Relaxed structures: amorphous Si73Al27 oxynitride with 51% N

A learned potential made each cell by melting and quenching, and DFT then relaxed it at 0 K.

A cell of the glass, with its volume free (Al11N31O30Si30), relaxed in r2SCAN+rVV10:
102
Lattice="10.5199 0 0 0 10.5199 0 0 0 10.5199" pbc="T T T"
Al 2.343 6.639 0.044
Si 8.046 7.469 0.052
O 6.477 7.995 0.056
N 4.191 6.507 0.177
O 9.973 4.155 0.473
O 0.94 7.477 0.484
N 8.026 10.467 0.638
Si 6.609 0.87 0.711
Si 0.662 0.169 0.935
Si 3.632 9.826 1.034
O 5.173 4.056 1.07
N 2.33 0.418 1.212
O 10.336 1.576 1.304
Si 4.178 5.404 1.397
N 5.251 10.374 1.393
Al 2.843 2.187 1.503
O 2.492 5.412 1.451
N 8.847 7.785 1.506
Si 10.435 3.148 1.677
Si 0.009 7.841 1.731
O 6.644 2.022 1.876
O 1.529 3.267 2.02
O 3.137 8.581 2.104
N 0.094 9.561 2.148
Al 8.585 9.561 2.164
Si 5.502 3.004 2.423
O 5.82 7.96 2.723
Al 1.321 5.003 2.822
N 4.025 2.41 2.922
O 4.666 5.659 2.874
O 0.578 6.863 2.948
Si 5.724 9.615 2.923
N 10.045 4.059 3.045
N 7.302 10.016 3.397
O 6.206 3.796 3.572
Al 1.113 10.248 3.627
Si 5.391 6.803 3.765
Si 3.289 8.572 3.783
N 4.399 9.808 4.013
O 2.253 0.906 4.227
O 10.267 0.452 4.295
Si 9.332 4.575 4.402
Si 3.454 1.923 4.465
N 1.772 5.475 4.528
O 4.026 7.321 4.544
N 1.696 8.694 4.594
N 6.616 6.171 4.711
Si 0.689 6.799 4.774
Si 6.558 4.512 4.945
N 9.627 6.074 5
Si 7.624 9.736 5.055
N 8.079 3.77 5.22
O 8.7 8.542 5.254
O 2.838 3.16 5.37
O 4.622 1.288 5.55
N 8.26 0.631 5.746
Al 8.105 6.936 5.652
Si 10.008 0.648 5.839
O 6.308 9.214 5.842
Al 4.74 9.922 5.827
Si 2.293 4.614 5.86
Si 8.257 2.291 6.031
O 5.593 3.858 6.095
N 9.947 2.307 6.376
Si 1.546 8.912 6.382
N 0.94 7.3 6.564
N 3.571 5.426 6.737
N 0.541 10.268 6.925
N 3.237 8.915 7.035
Al 5.337 1.719 7.124
N 1.02 4.571 7.116
O 7.67 6.314 7.18
O 7.088 2.268 7.292
Si 4.607 4.278 7.33
Al 3.591 7.063 7.512
O 5.069 0.047 7.7
Si 0.018 3.263 7.661
Si 0.881 6.134 7.84
N 4.083 2.774 7.941
O 5.205 7.252 8.398
Si 3.758 9.88 8.424
Si 0.273 0.609 8.492
Al 6.741 6.036 8.53
N 8.983 0.792 8.637
N 1.024 2.203 8.565
N 9.016 3.56 8.603
O 2.713 0.527 8.702
O 5.586 4.636 8.657
O 2.237 6.646 8.742
Si 7.949 2.144 8.794
Si 2.733 2.172 8.914
O 10.338 5.879 9.023
O 8.64 8.488 9.383
Si 9.228 4.874 9.706
N 6.542 1.954 9.807
Al 5.085 3.21 9.831
Si 8.947 10.037 9.797
N 3.926 9.087 9.936
N 0.209 10.158 9.92
N 7.873 5.857 10.01
Si 5.022 7.751 9.996
N 3.385 2.705 10.365

A cell of the glass, with its volume free (Al11N31O30Si30), relaxed in r2SCAN+rVV10:
102
Lattice="10.6075 0 0 0 10.6075 0 0 0 10.6075" pbc="T T T"
N 0.386 1.146 0.062
Si 10.024 8.011 0.293
O 3.197 2.031 0.47
Si 1.919 0.809 0.696
Al 0.036 2.847 0.77
O 0.934 8.447 0.763
Si 4.294 6.367 0.914
N 3.056 7.522 0.895
N 7.216 9.736 0.869
Si 5.972 0.124 1.523
N 8.874 2.734 1.461
Al 7.692 4.2 1.74
N 3.788 4.795 1.733
N 9.239 7.904 1.784
Si 2.971 3.259 1.992
O 2.25 0.1 2.056
N 1.315 2.859 2.079
Si 8.232 9.222 2.083
N 5.393 6.732 2.214
Al 1.602 7.42 2.209
N 0.457 5.952 2.278
N 4.85 9.741 2.259
N 6.789 1.352 2.456
O 8.275 5.571 2.466
N 9.293 10.568 2.601
Si 8.506 1.549 2.741
O 6.213 4.086 2.826
Si 9.506 6.506 2.759
Si 4.998 5.25 2.949
Si 5.446 8.296 3.003
N 3.899 2.521 3.197
Al 3.229 9.696 3.164
O 1.218 8.888 3.349
Al 5.739 2.461 3.406
N 7.16 8.649 3.359
Si -0.001 10.02 3.649
Al 0.479 2.545 3.866
Si 0.733 5.588 3.962
O 2.155 6.483 4.013
N 9.131 2.445 4.132
N 4.142 8.219 4.135
N 0.661 0.708 4.524
O 0.936 4.111 4.543
O 4.532 5.495 4.491
N 9.906 6.433 4.472
O 3.287 0.15 4.592
Si 3.803 1.779 4.728
O 9.539 9.152 4.674
Si 7.817 9.265 4.77
O 7.49 0.202 4.919
Si 3.557 6.82 4.851
N 5.428 1.922 5.152
Si 1.935 0.48 5.615
Si 8.736 2.884 5.732
O 7.888 4.359 5.683
Al 9.464 7.656 5.704
N 2.609 2.018 5.889
Si 6.539 0.989 5.968
N 7.724 8.326 6.168
N 3.136 6.845 6.511
O 7.665 1.983 6.623
O 9.928 3.147 6.838
O 5.917 10.363 6.874
N 2.014 10.031 6.961
Si 7.577 5.043 7.073
N 10.466 7.861 7.162
Si 6.617 8.894 7.322
O 3.422 4.236 7.372
O 5.54 7.669 7.418
Al 2.878 2.642 7.52
Si 2.555 5.553 7.558
Si 0.714 9.201 7.732
O 6.223 4.85 7.813
N 0.874 5.264 7.84
Si 4.01 7.461 7.888
N 8.795 5.634 8.006
Si 0.216 3.647 8.131
Si 10.348 6.53 8.179
O 10.424 10.487 8.188
O 1.403 2.622 8.4
Al 3.145 10.347 8.403
O 3.813 1.394 8.53
O 3.231 6.354 8.837
O 7.083 9.275 8.822
O 3.816 8.79 8.85
O 1.379 8.352 8.999
Al 5.896 4.774 9.544
N 8.336 1.013 9.599
Si 9.891 0.266 9.682
N 9.938 3.721 9.681
Si 8.946 5.196 9.722
O 5.061 3.308 9.818
N 9.915 6.626 9.913
Si 7.117 10.455 9.941
Si 4.519 1.851 9.996
Al 8.357 2.69 10.243
O 5.226 6.176 10.233
O 9.523 9.359 10.192
O 2.527 10.257 10.173
Si 2.326 8.536 10.345
N 7.538 4.455 10.422
N 5.614 0.675 10.465

A cell of the glass, with its volume free (Al11N31O30Si30), relaxed in r2SCAN+rVV10:
102
Lattice="10.5726 0 0 0 10.5726 0 0 0 10.5726" pbc="T T T"
O 8.318 7.294 0.03
O 1.568 4.325 0.123
N 10.053 2.35 0.496
N 7.303 1.977 0.676
N 0.819 9.612 0.678
Si 7.893 6.013 0.934
O 1.942 1.888 1.043
Si 0.865 3.079 1.054
N 6.186 6.224 1.132
Si 9.779 9.719 1.138
N 4.511 2.178 1.322
O 5.547 10.333 1.288
Si 8.765 1.941 1.533
Al 1.962 5.57 1.529
Si 6.049 1.279 1.604
Al 2.402 8.732 1.572
N 1.2 7.161 1.685
O 3.982 7.918 1.856
N 3.646 5.262 2.023
N 9.076 0.415 2.138
Si 3.034 1.321 2.106
O 9.113 6.041 2.149
Si 4.79 6.541 2.107
O 2.928 10.337 2.333
Al 4.154 3.647 2.546
N 0.858 4.098 2.512
N 9.507 8.68 2.547
Si 10.329 7.189 2.56
O 8.606 3.194 2.665
N 6.535 1.376 3.171
N 3.025 2.404 3.43
Si 9.928 3.759 3.386
Si 8.658 9.911 3.393
O 5.516 6.728 3.637
O 5.317 4.028 3.736
O 7.124 9.421 3.842
Si 1.665 3.16 3.98
N 0.142 2.359 4.077
N 0.426 7.052 4.235
Al 5.793 0.144 4.277
Al 6.445 2.809 4.259
Al 6.097 8.114 4.618
N 9.738 4.774 4.742
O 9.169 0.101 4.8
Al 5.673 5.416 4.879
O 7.11 4.279 5.11
Si 0.636 5.582 5.111
N 4.887 9.392 5.093
N 1.894 4.417 5.197
Si 9.891 1.521 5.285
O 5.497 1.651 5.295
Si 10.355 7.824 5.605
N 8.713 7.903 5.656
Si 8.556 4.286 5.881
N 8.682 2.538 6.029
N 6.397 6.943 6.027
N 4.352 5.487 6.179
O 0.499 1.135 6.311
O 2.401 9.816 6.414
Si 3.088 4.478 6.525
O 0.02 9.197 6.54
Si 4.019 9.514 6.518
O 0.572 6.558 6.56
O 3.66 2.929 6.741
Si 4.873 1.832 6.787
Si 7.894 6.96 6.909
Al 8.726 9.368 6.889
Si 1.068 10.409 7.071
N 8.489 5.332 7.191
Si 5.124 6.665 7.158
O 4.422 0.37 7.255
O 8.157 0.342 7.38
Si 7.845 1.92 7.439
O 6.257 2.302 7.507
N 4.167 8.092 7.517
N 2.252 5.077 7.972
N 8.164 8.162 8.117
Si 1.084 6.387 8.229
O 5.969 6.168 8.453
O 0.744 2.966 8.645
N 0.751 0.137 8.705
N 8.532 2.704 8.799
N 1.602 7.916 8.79
Al 9.063 4.755 8.861
Si 3.313 7.944 9.023
Si 1.99 3.832 9.115
O 10.484 5.734 9.064
Al 10.268 1.74 9.288
O 3.285 2.914 9.412
O 4.988 0.854 9.687
Si 7.775 8.557 9.727
Si 1.45 9.512 9.719
O 5.768 3.424 9.788
O 3.847 6.694 9.872
N 6.06 8.691 9.885
Al 5.599 6.824 10.037
Si 4.597 2.363 10.136
Si 7.37 3.221 10.093
N 3.267 9.358 10.061
O 8.763 9.735 10.371
Si 4.973 9.895 10.362
N 8.137 4.678 10.452

A cell of the glass, with its volume free (Al11N31O30Si30), relaxed in r2SCAN+rVV10:
102
Lattice="10.562 0 0 0 10.562 0 0 0 10.562" pbc="T T T"
O 3.517 5.338 0.089
N 8.855 5.625 0.053
O 7.749 3.033 0.18
Si 1.495 8.971 0.43
N 4.665 1.501 0.515
Si 3.303 6.809 0.524
N 2.731 2.96 0.69
Si 9.128 9.496 0.668
Al 8.071 7.121 0.806
Si 5.945 0.517 0.871
Si 8.688 4.197 0.885
N 5.491 9.445 0.992
N 8.86 0.59 1.111
O 9.917 3.344 1.435
N 5.366 4.121 1.49
Si 4.31 2.788 1.609
O 6.422 6.758 1.582
Si 5.434 8.061 2.026
O 1.453 8.952 2.035
Al 9.909 1.722 2.105
N 3.755 7.521 2.09
N 8.758 8.452 2.063
O 1.007 1.289 2.209
Si 2.029 2.521 2.2
O 6.345 0.943 2.398
O 7.905 4.689 2.386
Si 6.198 4.972 2.666
O 3.547 2.263 2.945
Si 2.422 8.108 3.035
O 1.436 3.666 3.222
N 6.161 8.79 3.415
O 1.537 6.865 3.596
Si 8.012 8.722 3.596
O 9.082 2.166 3.707
Si 6.318 10.543 3.718
O 5.622 5.998 3.843
Al 8.219 3.777 3.945
O 6.39 3.759 4.029
O 2.867 9.219 4.146
N 7.913 10.387 4.309
O 3.499 4.515 4.619
Si 2.086 3.757 4.724
N 5.057 0.366 4.754
Al 6.009 7.423 4.949
N 7.862 7.572 4.872
Si 9.056 0.98 4.972
Al 5.123 4.532 5.143
Si 1.238 6.457 5.16
O 10.313 10.506 5.156
Si 3.907 9.7 5.289
O 2.091 2.313 5.434
N 8.603 4.861 5.379
N 10.389 7.274 5.638
N 1.081 4.823 5.668
Si 8.831 6.535 5.779
O 2.611 6.968 5.83
N 4.739 8.38 5.948
Al 10.287 9.035 6.074
Si 4.806 1.242 6.157
N 8.93 2.085 6.291
O 4.793 2.928 6.262
N 5.407 5.953 6.464
N 3.377 0.254 6.56
Si 8.464 3.709 6.666
Si 3.998 7.02 6.663
Al 2.07 1.66 7.034
Si 0.687 4.6 7.329
N 5.935 1.234 7.455
N 6.953 3.97 7.459
N 8.147 6.658 7.619
O 0.653 0.678 7.742
Si 6.588 5.666 7.747
N 9.537 9.168 7.713
Al 10.116 2.185 7.845
Si 5.664 2.918 7.804
O 1.257 3.097 7.768
N 9.627 4.116 7.845
O 6.924 9.224 7.859
O 3.359 6.835 8.147
N 1.672 8.895 8.113
N 0.703 6.015 8.304
Al 3.041 10.158 8.296
Si 8.219 8.364 8.388
Si 6.279 10.542 8.519
Si 0.26 9.806 8.588
Si 1.842 7.223 8.691
O 2.902 1.335 8.769
Al 9.489 5.675 8.898
O 4.745 9.875 8.91
N 4.663 3.336 9.078
O 9.299 1.53 9.174
O 6.116 5.783 9.268
Si 3.59 2.266 9.938
N 6.881 0.593 9.966
N 8.273 8.431 10.089
Al 5.082 4.74 10.23
O 4.469 7.604 10.211
N 0.121 9.654 10.314
Si 8.266 1.507 10.361
N 1.833 7.389 10.444
Si 4.391 9.169 10.36
O 2.875 9.801 10.451

A cell of the glass, with its volume free (Al11N31O30Si30), relaxed in r2SCAN+rVV10:
102
Lattice="10.6833 0 0 0 10.6833 0 0 0 10.6833" pbc="T T T"
Si 6.01 7.163 0.23
O 9.494 1.339 0.281
Al 9.73 3.216 0.254
N 2.936 4.9 0.433
Al 9.063 8.364 0.445
O 9.49 6.718 0.586
Si 3.728 8.601 0.614
N 6.81 0.727 0.816
O 1.284 0.97 0.782
Al 8.478 5.374 0.764
N 4.142 1.744 1.036
O 6.704 5.806 0.994
Si 5.843 2.137 1.076
O 4.826 7.567 1.343
Si 8.336 0.567 1.471
N 8.775 9.692 1.749
Al 1.119 9.939 1.703
N 9.139 3.999 1.772
N 2.918 9.448 1.767
Al 2.523 1.671 1.976
Si 2.617 4.891 2.066
N 6.435 3.245 2.253
Al 5.778 4.961 2.258
O 1.875 6.281 2.398
N 0.232 8.63 2.628
O 8.511 1.526 2.713
N 2.12 3.382 2.694
Si 8.12 3.101 2.764
O 4.094 5.086 2.913
Si 9.349 8.977 3.173
N 1.847 0.302 3.336
Si 1.253 7.501 3.272
Si 3.05 9.675 3.447
O 8.441 7.729 3.751
O 6.035 5.758 3.857
O 2.482 8.247 4.098
O 0.269 6.714 4.269
O 4.348 10.103 4.265
O 10.422 1.713 4.4
Si 1.871 3.543 4.374
N 8.276 3.455 4.431
O 9.278 10.005 4.437
Si 4.462 5.337 4.65
Si 1.1 0.904 4.772
N 0.341 4.124 4.859
Al 7.146 4.746 4.878
O 2.179 2.142 5.104
Si 9.765 3.028 5.113
N 2.702 4.982 5.1
Si 0.855 5.637 5.259
Si 8.005 7.636 5.341
O 5.456 4.067 5.375
N 6.483 8.4 5.628
Al 5.347 9.881 5.664
N 7.842 6.02 5.887
Si 9.673 9.855 6.006
N 0.613 10.531 6.108
N 9.392 8.185 6.374
N 5.783 0.811 6.486
N 4.595 6.112 6.471
O 9.778 2.77 6.735
N 0.936 6.303 6.763
N 8.68 0.194 6.949
Si 5.571 7.664 6.9
Si 5.275 4.484 7.022
Al 2.679 5.754 7.006
O 2.67 0.986 7.111
Al 4.25 1.622 7.127
N 4.542 8.98 7.277
Si 10.26 7.093 7.441
Si 7.108 0.618 7.531
O 4.283 3.33 7.463
Si 1.381 0.236 7.612
Si 7.673 5.918 7.56
Si 9.382 1.562 7.743
N 6.725 4.496 7.91
O 6.674 7.143 8
O 9.166 6.065 8.155
N 7.835 1.934 8.451
N 0.136 1.018 8.64
O 1.934 9.739 8.609
Si 4.812 9.916 8.65
N 2.626 5.277 8.729
O 0.18 7.83 8.734
O 6.531 10.238 8.715
O 4.393 0.891 8.84
Si 7.094 3.311 9.157
O 2.752 2.647 9.556
Si 1.261 8.615 9.604
Si 2.05 4.087 9.841
O 4.939 6.442 9.83
Si 4.184 2.081 10.034
O 8.314 4.03 10.037
Si 3.311 6.188 9.992
N 5.718 2.902 10.117
O 0.509 3.731 10.173
N 4.708 9.439 10.233
Si 0.158 0.544 10.298
N 2.556 7.719 10.313
Al 6.464 9.883 10.55
N 7.249 8.255 10.657
N 0.188 9.527 10.653

A cell of the glass, with its volume free (Al11N31O28Si29), relaxed in r2SCAN+rVV10:
99
Lattice="10.3327 0 0 0 10.3327 0 0 0 10.3327" pbc="T T T"
N 5.963 2.733 0.022
Si 3.582 6.656 0.344
N 2.345 5.411 0.35
Al 0.593 5.866 0.419
Al 7.327 7.734 0.413
N 0.637 7.597 0.582
N 8.757 8.995 0.583
Si 8.602 0.323 0.656
N 1.226 2.875 0.741
O 8.23 3.172 0.7
N 1.635 10.033 0.738
Si 6.971 4.207 0.84
O 4.906 5.922 0.973
O 3.881 3.44 1.095
O 4.512 0.466 1.233
Si 5.842 1.441 1.327
Si 2.405 4.035 1.328
O 7.217 0.655 1.448
N 3.3 7.932 1.4
O 9.783 1.198 1.572
Al 9.741 3.067 1.594
O 9.892 5.03 1.571
Si 1.7 8.523 1.553
Al 1.296 1.102 1.812
N 6.577 7.516 2.308
N 6.349 4.395 2.449
Si 5.642 5.942 2.421
Al 4.675 8.164 2.589
Si 4.139 0.704 2.873
N 5.422 1.871 2.934
O 2.124 4.218 2.897
Si 9.49 5.202 3.197
N 2.529 1.079 3.318
N 1.339 8.676 3.271
N 9.39 3.529 3.407
N 4.613 6.484 3.591
Si 5.75 3.317 3.718
O 8.124 5.952 3.718
O 0.209 6.309 3.718
Si 7.571 7.486 3.778
N 4.442 9.566 3.755
O 8.843 1.037 4.204
Si 0.131 7.876 4.168
N 8.826 8.569 4.191
O 4.284 3.719 4.38
Si 2.666 4.099 4.417
Al 2.663 9.155 4.47
Si 8.604 2.595 4.581
N 6.911 3.033 5.002
O 2.586 5.559 5.093
Si 3.94 6.433 5.114
Al 2.58 1.43 5.219
O 6.567 7.503 5.191
Si 8.446 10.068 5.152
N 1.712 3.016 5.33
Al 5.406 9.162 5.429
O 3.638 7.996 5.469
N 6.825 10.287 5.583
O 0.633 7.919 5.748
Al 6.08 1.568 6.088
N 4.227 1.188 6.19
N 9.215 2.916 6.182
N 2.098 10.071 6.157
Si 0.491 3.49 6.403
O 0.231 5.15 6.444
N 4.854 5.907 6.506
N 9.531 10.113 6.491
Si 6.464 6.508 6.598
Si 0.607 9.216 6.729
Si 7.853 3.705 6.94
N 7.659 5.434 7.117
Si 3.539 10.319 7.186
O 4.839 9.24 7.322
O 6.79 2.498 7.519
O 2.369 5.947 7.763
O 6.51 7.602 7.764
Si 0.964 5.223 7.891
N 1.115 3.562 8.045
Si 3.971 5.793 7.997
Al 9.595 0.533 8.158
N 0.504 8.983 8.528
O 8.446 3.85 8.594
Si 5.32 8.257 8.659
O 3.11 10.032 8.729
N 0.861 1.129 8.801
O 4.51 4.464 8.794
Si 8.335 5.618 8.86
O 10.22 5.606 9.092
N 4.143 7.1 9.075
O 8.643 7.317 9.11
O 3.209 2.323 9.264
Al 7.536 2.434 9.268
Si 1.559 2.534 9.295
N 8.389 0.897 9.396
Si 1.621 10.088 9.395
Si 9.838 8.254 9.829
Si 4.367 3.265 9.873
O 6.035 8.722 10.004
N 7.373 5.646 10.321
